Relaxed structures: Fm-3m NaCl(100) on I41/a SrZnF4(001)

2 cells of NaCl(100) on 1 of SrZnF4(001), with [010] along [100]; the film is strained by −2.2% and −2.2% in the plane and +1.1% along its normal. The learned potential PET-MAD placed the film on the substrate, for up to three pairs of terminations. DFT then relaxed up to 6 Å on each side of the interface, with the rest of the substrate held and the rest of the film rigid, and the same atoms of each slab alone.

The interface (14 Cl, 28 F, 14 Na, 7 Sr and 7 Zn atoms), relaxed in r2SCAN+rVV10:
70
Lattice="5.4266 0 0 0 5.4266 0 0 0 51.2" pbc="T T F"
F 4.369 1.279 6.523
F 1.059 4.148 6.524
Zn 5.425 0 7.421
Sr 2.713 2.712 7.477
F 1.378 0.928 8.421
F 4.059 4.487 8.429
F 4.037 1.826 9.39
F 1.401 3.589 9.395
Zn 0 2.714 10.366
Sr 2.713 5.425 10.351
F 0.899 1.335 11.352
F 4.529 4.092 11.353
F 3.623 1.348 12.253
F 1.803 4.079 12.253
Sr 0 0 13.255
Zn 2.713 2.713 13.255
F 1.348 1.803 14.258
F 4.079 3.623 14.258
F 4.079 0.91 15.14
F 1.348 4.517 15.14
Zn 2.713 0 16.143
Sr 0 2.713 16.143
F 1.803 1.366 17.145
F 3.623 4.061 17.145
F 4.517 1.366 18.028
F 0.91 4.061 18.028
Zn 0 0 19.03
Sr 2.713 2.713 19.03
F 1.366 0.91 20.033
F 4.061 4.517 20.033
F 4.103 1.799 20.891
F 1.406 3.597 20.973
Sr 2.729 0.013 21.916
Zn 5.418 2.702 21.942
F 4.63 4.195 22.869
F 1.038 1.452 22.971
F 3.826 1.467 23.66
F 1.898 4.184 23.946
Zn 2.814 2.717 24.747
Sr 0.028 0.075 24.819
F 4.286 3.565 25.64
F 1.813 1.416 25.693
Cl 4.533 0.949 27.702
Na 4.43 3.65 27.841
Cl 1.714 3.863 27.752
Na 1.834 1.148 27.872
Na 4.508 1.01 30.582
Cl 1.79 1.061 30.622
Cl 4.473 3.723 30.61
Na 1.757 3.777 30.559
Na 1.769 1.035 33.398
Cl 4.483 1.035 33.398
Cl 1.769 3.748 33.398
Na 4.483 3.748 33.398
Cl 1.769 1.035 36.204
Na 4.483 1.035 36.204
Na 1.769 3.748 36.204
Cl 4.483 3.748 36.204
Na 1.769 1.035 39.01
Cl 4.483 1.035 39.01
Cl 1.769 3.748 39.01
Na 4.483 3.748 39.01
Cl 1.775 1.037 41.802
Na 4.494 1.042 41.833
Na 1.781 3.755 41.833
Cl 4.488 3.751 41.802
Na 1.774 1.038 44.562
Na 4.488 3.751 44.562
Cl 4.488 1.036 44.677
Cl 1.774 3.75 44.677

The strained slab of Fm-3m NaCl(100) alone (14 Cl and 14 Na atoms), relaxed in r2SCAN+rVV10:
28
Lattice="5.4266 0 0 0 5.4266 0 0 0 30.24" pbc="T T F"
Cl 4.488 1.038 6.652
Cl 1.776 3.752 6.653
Na 1.775 1.039 6.77
Na 4.49 3.753 6.766
Cl 1.772 1.037 9.521
Na 4.486 1.038 9.478
Na 1.774 3.751 9.483
Cl 4.486 3.751 9.518
Na 1.769 1.035 12.309
Cl 4.483 1.035 12.309
Cl 1.769 3.748 12.309
Na 4.483 3.748 12.309
Cl 1.769 1.035 15.115
Na 4.483 1.035 15.115
Na 1.769 3.748 15.115
Cl 4.483 3.748 15.115
Na 1.769 1.035 17.921
Cl 4.483 1.035 17.921
Cl 1.769 3.748 17.921
Na 4.483 3.748 17.921
Cl 1.775 1.037 20.713
Na 4.494 1.042 20.744
Na 1.781 3.755 20.744
Cl 4.488 3.751 20.713
Na 1.774 1.038 23.474
Na 4.488 3.751 23.474
Cl 4.488 1.036 23.588
Cl 1.774 3.75 23.588
